Relaxed surfaces of Ra2TiZrO6 (Fm-3m)

Miller indices refer to the conventional cell with roughly a = 8.3 Å. A slab's termination, or an adsorbate's site, needn't be the most stable one. Unless it was free, the lattice is the bulk crystal's, which may come from another functional.

A (100) slab (18 O, 6 Ra, 3 Ti and 3 Zr atoms), relaxed in r2SCAN with the first 10 atoms held:
30
Lattice="5.8588 0 0 0 5.8588 0 0 0 26.3374" pbc="T T F"
Zr 0 0 12.103
O 1.507 1.507 12.103
O 4.351 1.507 12.103
Ti 2.929 2.929 12.103
O 1.507 4.351 12.103
O 4.351 4.351 12.103
O 2.929 2.929 14.114
O 0 0 14.235
Ra 2.929 0 14.174
Ra 0 2.929 14.174
O 1.414 1.414 7.979
O 4.445 1.414 7.979
Zr 2.929 2.929 8.015
O 1.414 4.445 7.979
O 4.445 4.445 7.979
Ti 0 0 8.109
Ra 2.929 0 9.926
Ra 0 2.929 9.926
O 0 0 9.971
O 2.929 2.929 10.025
Ti 0 0 16.339
O 1.425 1.425 16.311
O 4.434 1.425 16.311
Zr 2.929 2.929 16.286
O 1.425 4.434 16.311
O 4.434 4.434 16.311
O 0 0 18.215
Ra 2.929 0 18.27
Ra 0 2.929 18.27
O 2.929 2.929 18.335

A (211) slab (42 O, 14 Ra, 7 Ti and 7 Zr atoms), relaxed in r2SCAN:
70
Lattice="5.8588 0 0 0 14.351 0 0 0 27.8083" pbc="T T F"
O 3.011 1.404 7.567
O 3.014 8.734 7.731
Ra 3.012 13.337 8.526
Ra 3.012 6.215 8.635
Zr 3.012 2.556 9.043
O 0.082 6.109 9.004
O 0.082 13.363 8.961
Ti 3.012 9.718 9.141
O 1.475 3.72 9.571
O 4.549 3.721 9.57
O 1.558 10.777 9.565
O 4.466 10.777 9.566
Ti 0.083 4.935 10.314
Zr 0.083 12.076 10.383
O 3.012 1.161 10.47
O 3.012 8.396 10.454
Ra 0.082 1.258 10.555
Ra 0.082 8.418 10.551
O 1.539 5.989 11.309
O 4.483 5.989 11.309
O 1.621 13.211 11.391
O 4.403 13.211 11.392
O 0.082 3.595 12.211
Zr 3.012 7.133 12.217
Ti 3.012 14.304 12.203
Ra 3.012 3.625 12.265
O 0.082 10.712 12.297
Ra 3.012 10.811 12.286
O 1.604 1.161 12.987
O 4.419 1.161 12.987
O 1.516 8.404 13.05
O 4.507 8.403 13.05
Zr 0.082 2.392 13.904
Ra 0.082 5.968 13.891
Ti 0.083 9.567 13.904
Ra 0.082 13.167 13.917
O 3.012 13.199 13.855
O 3.012 5.936 13.953
O 1.604 3.622 14.821
O 4.419 3.623 14.821
O 1.516 10.731 14.758
O 4.507 10.732 14.758
Ra 3.012 1.159 15.543
Ra 3.012 8.324 15.522
O 0.082 8.423 15.511
O 0.082 1.188 15.598
Ti 3.012 4.831 15.605
Zr 3.012 12.002 15.592
O 1.621 5.924 16.417
O 4.403 5.924 16.417
O 1.539 13.146 16.499
O 4.483 13.146 16.499
Ra 0.082 3.526 17.253
O 3.012 3.623 17.339
Ra 0.082 10.717 17.257
Zr 0.083 7.058 17.425
O 3.012 10.739 17.354
Ti 0.083 14.2 17.494
O 1.475 1.063 18.238
O 4.549 1.063 18.238
O 1.558 8.358 18.243
O 4.466 8.358 18.242
Ti 3.012 9.417 18.667
Zr 3.012 2.227 18.765
O 0.082 5.772 18.847
O 0.082 13.026 18.804
Ra 3.012 12.92 19.173
Ra 3.012 5.798 19.282
O 3.014 10.401 20.078
O 3.011 3.38 20.241

A (210) slab (36 O, 12 Ra, 6 Ti and 6 Zr atoms), relaxed in r2SCAN:
60
Lattice="8.2856 0 0 -4.1428 9.2636 0 0 0 27.0363" pbc="T T F"
O 4.619 1.176 7.001
Ra 6.197 3.024 7.749
O 2.916 9.001 8.136
O -2.347 9.242 8.407
Zr 3.732 0.593 8.54
O 4.31 4.783 8.917
O -0.106 4.89 8.899
Ti 0.098 0.268 9.074
Ra 2.096 6.607 9.392
O -0.178 1.996 9.662
O 4.144 2.103 9.786
Ra -1.982 6.641 9.767
O 0.184 8.443 9.814
Zr 0.071 3.908 10.546
Ti 4.168 3.964 10.467
O 4.159 8.497 10.621
O 6.13 3.807 10.741
O 2.132 3.852 10.736
O 4.14 5.641 11.543
Ra 6.059 1.001 11.56
Ra 2.158 1.057 11.718
O -0.015 5.719 11.696
Zr 4.099 7.442 12.548
O -1.961 7.517 12.492
O 1.971 7.493 12.506
O 0.005 2.739 12.626
O 4.132 2.739 12.72
Ti 0.024 7.31 12.793
O -0.004 9.186 13.445
Ra 2.149 4.641 13.532
Ra 6.136 4.623 13.504
O 0.004 0.078 13.591
Ti -0.024 1.953 14.243
O 4.154 6.524 14.317
O -0.005 6.524 14.41
O 1.961 1.747 14.544
Zr 4.187 1.821 14.488
O 6.315 1.77 14.53
O 0.015 3.545 15.34
Ra -2.158 8.207 15.318
O 4.146 3.623 15.494
Ra 2.226 8.262 15.476
O -2.132 5.411 16.3
O 2.155 5.457 16.295
O 4.126 0.767 16.415
Zr -0.071 5.355 16.49
Ti 4.118 5.3 16.57
O -0.184 0.82 17.222
Ra 1.982 2.623 17.269
O 4.142 7.161 17.251
O 0.178 7.267 17.374
Ra 6.19 2.656 17.644
Ti -0.098 8.996 17.963
O 0.106 4.374 18.137
O 3.976 4.481 18.119
Zr -3.732 8.671 18.496
O 2.347 0.022 18.629
O 5.369 0.262 18.9
Ra 2.089 6.239 19.287
O 3.666 8.088 20.035

A (110) slab (24 O, 8 Ra, 4 Ti and 4 Zr atoms), relaxed in r2SCAN:
40
Lattice="5.8588 0 0 0 8.2856 0 0 0 27.723" pbc="T T F"
O 1.211 0 8.261
O 4.237 4.143 8.294
Ra 5.773 2.113 9.278
Ra 5.773 6.172 9.278
Zr 2.62 0 9.534
O 2.861 2.116 9.529
O 2.861 6.17 9.529
Ti 3.09 4.143 9.606
O 1.264 4.143 10.677
O 4.538 0 10.839
O 4.227 4.143 11.032
O 1.459 0 11.115
Ti 5.712 0 12.313
O 5.819 2.009 12.345
O 5.819 6.276 12.345
Ra 2.894 2.062 12.444
Zr 0.052 4.143 12.364
Ra 2.894 6.224 12.444
O 4.409 0 13.737
O 1.507 4.143 13.779
O 1.422 0 13.944
O 4.379 4.143 13.986
Ra 0.036 2.081 15.279
Ra 0.036 6.204 15.279
Zr 2.877 0 15.359
O 2.97 2.133 15.378
Ti 3.077 4.143 15.41
O 2.97 6.152 15.378
O 1.471 4.143 16.608
O 4.561 0 16.691
O 4.25 4.143 16.884
O 1.665 0 17.046
Ti 5.698 0 18.117
O 0.068 2.027 18.194
Zr 0.309 4.143 18.189
O 0.068 6.259 18.194
Ra 3.015 2.029 18.445
Ra 3.015 6.256 18.445
O 4.552 0 19.429
O 1.719 4.143 19.462

A (100) slab (36 O, 12 Ra, 6 Ti and 6 Zr atoms), relaxed in r2SCAN:
60
Lattice="5.8588 0 0 0 11.7176 0 0 0 28.4692" pbc="T T F"
O 0 11.527 7.931
Ra 2.929 11.704 8.035
Ra 0 8.836 8.053
O 2.929 8.964 8.08
Ti 2.929 8.698 9.845
Zr 0 0.114 9.86
O 1.437 7.357 9.921
O 4.422 7.357 9.921
O 1.586 1.525 9.956
O 4.273 1.525 9.956
O 1.486 10.241 10.026
O 4.372 10.241 10.026
O 1.528 4.316 10.08
O 4.331 4.316 10.08
Zr 0 5.77 10.177
Ti 2.929 3.003 10.27
Ra 0 2.904 12.148
O 2.929 2.908 12.095
O 0 5.853 12.096
Ra 2.929 5.939 12.141
O 2.929 8.743 12.147
Ra 0 8.815 12.076
Ra 2.929 11.622 12.068
O 0 0.058 12.244
Ti 0 11.695 14.089
Zr 2.929 2.929 14.235
O 1.431 4.418 14.208
O 4.428 4.418 14.208
O 1.403 7.255 14.248
O 4.456 7.255 14.248
Zr 2.929 8.788 14.235
O 1.403 10.322 14.221
O 4.456 10.322 14.221
O 1.431 1.441 14.262
O 4.428 1.441 14.262
Ti 0 5.881 14.38
O 0 5.801 16.225
Ra 0 2.955 16.322
O 2.929 8.833 16.322
Ra 2.929 11.637 16.328
O 0 0.006 16.373
O 2.929 2.95 16.374
Ra 2.929 5.955 16.401
Ra 0 8.762 16.393
Ti 2.929 2.856 18.199
Zr 0 0.089 18.292
O 1.528 1.543 18.389
O 4.331 1.543 18.389
O 1.486 7.336 18.444
O 4.372 7.336 18.444
O 1.586 4.334 18.513
O 4.273 4.334 18.513
O 1.437 10.22 18.548
O 4.422 10.22 18.548
Zr 0 5.745 18.61
Ti 2.929 8.878 18.624
Ra 2.929 5.873 20.434
O 2.929 8.613 20.39
Ra 0 8.74 20.416
O 0 6.049 20.538
